Relaxed surfaces of RaBa3O4 (Pm-3m)

Miller indices refer to the conventional cell with roughly a = 5.6 Å. A slab's termination, or an adsorbate's site, needn't be the most stable one. Unless it was free, the lattice is the bulk crystal's, which may come from another functional.

A (100) slab (9 Ba, 12 O and 3 Ra atoms), relaxed in r2SCAN with the first 8 atoms held:
24
Lattice="5.5939 0 0 0 5.5939 0 0 0 29.9049" pbc="T T F"
O 0 0 13.554
Ba 2.797 0 13.554
Ba 0 2.797 13.554
O 2.797 2.797 13.554
Ra 0 0 16.351
O 2.797 0 16.351
O 0 2.797 16.351
Ba 2.797 2.797 16.351
O 0 0 8.047
Ba 2.797 0 7.976
Ba 0 2.797 7.976
O 2.797 2.797 8.154
O 2.797 0 10.629
O 0 2.797 10.629
Ra 0 0 10.73
Ba 2.797 2.797 10.717
Ba 2.797 0 19.168
Ba 0 2.797 19.168
O 2.797 2.797 19.227
O 0 0 19.301
O 2.797 0 21.741
O 0 2.797 21.741
Ba 2.797 2.797 21.838
Ra 0 0 22.018

A (110) slab (9 Ba, 12 O and 3 Ra atoms), relaxed in r2SCAN:
24
Lattice="5.5939 0 0 0 7.911 0 0 0 27.7865" pbc="T T F"
Ba 2.797 1.869 8.208
O 0 1.878 8.364
Ra 0 3.971 9.866
O 2.797 3.649 9.983
Ba 0 0.106 10.054
O 2.797 0.215 10.094
O 0 2.056 11.809
Ba 2.797 5.949 11.853
Ba 2.797 2.035 11.996
O 0 5.919 11.98
Ra 0 0.004 13.893
Ba 0 4.043 13.893
O 2.797 4.083 13.893
O 2.797 7.75 13.893
Ba 2.797 2.035 15.79
O 0 5.919 15.807
Ba 2.797 5.949 15.934
O 0 2.056 15.977
Ba 0 0.106 17.732
O 2.797 0.215 17.693
O 2.797 3.649 17.803
Ra 0 3.971 17.92
O 0 1.878 19.422
Ba 2.797 1.869 19.578

A (310) slab (18 Ba, 24 O and 6 Ra atoms), relaxed in r2SCAN with the first 16 atoms held:
48
Lattice="5.5939 0 0 0 17.6896 0 0 0 25.6493" pbc="T T F"
Ra 0 7.076 11.498
O 2.797 7.076 11.498
Ba 0 15.921 11.498
O 2.797 15.921 11.498
O 0 4.422 12.382
Ba 2.797 4.422 12.382
O 0 13.267 12.382
Ba 2.797 13.267 12.382
Ra 0 1.769 13.267
O 2.797 1.769 13.267
Ba 0 10.614 13.267
O 2.797 10.614 13.267
O 0 7.96 14.151
Ba 2.797 7.96 14.151
O 0 16.805 14.151
Ba 2.797 16.805 14.151
Ba 0 8.496 7.945
Ra 0 17.461 7.87
O 2.797 8.456 8.212
O 2.797 17.35 8.222
Ba 2.797 6.077 8.88
O 0 6.154 8.899
Ba 2.797 14.997 8.951
O 0 15.12 9.002
Ra 0 12.42 9.741
Ba 0 3.593 9.838
O 2.797 3.613 10.038
O 2.797 12.465 10.048
O 0 9.69 10.141
O 0 0.919 10.183
Ba 2.797 0.919 10.433
Ba 2.797 9.719 10.412
Ba 0 5.293 15.223
Ra 0 14.149 15.241
O 2.797 5.297 15.418
O 2.797 14.135 15.544
O 0 11.39 15.602
O 0 2.613 15.7
Ba 2.797 2.607 15.82
Ba 2.797 11.427 15.783
O 2.797 8.788 16.645
O 2.797 17.687 16.615
Ba 0 0.122 16.769
Ra 0 8.961 16.881
O 0 6.471 17.455
O 0 15.477 17.537
Ba 2.797 6.428 17.643
Ba 2.797 15.387 17.72

A (210) slab (15 Ba, 20 O and 5 Ra atoms), relaxed in r2SCAN with the first 16 atoms held:
40
Lattice="5.5939 0 0 0 12.5084 0 0 0 27.1776" pbc="T T F"
Ra 0 2.502 11.713
O 2.797 2.502 11.713
O 0 8.756 11.713
Ba 2.797 8.756 11.713
O 0 0 12.963
Ba 2.797 0 12.963
Ba 0 6.254 12.963
O 2.797 6.254 12.963
O 0 3.753 14.214
Ba 2.797 3.753 14.214
Ra 0 10.007 14.214
O 2.797 10.007 14.214
Ba 0 1.251 15.465
O 2.797 1.251 15.465
O 0 7.505 15.465
Ba 2.797 7.505 15.465
Ba 0 3.567 8.034
Ba 2.797 9.92 8.077
O 2.797 3.559 8.301
O 0 9.906 8.266
O 0 1.44 9.23
Ra 0 7.543 9.201
Ba 2.797 1.317 9.294
O 2.797 7.776 9.312
O 0 4.908 10.229
Ba 2.797 5.067 10.313
O 2.797 11.198 10.291
Ba 0 11.333 10.318
Ra 0 4.959 16.912
Ba 2.797 11.228 16.868
O 2.797 5.173 16.983
O 0 11.397 16.96
Ba 2.797 2.443 17.848
O 2.797 8.609 17.819
Ba 0 8.744 17.841
O 0 2.285 17.852
O 2.797 0.247 18.895
O 0 6.593 18.983
Ra 0 0.171 19.245
Ba 2.797 6.54 19.161
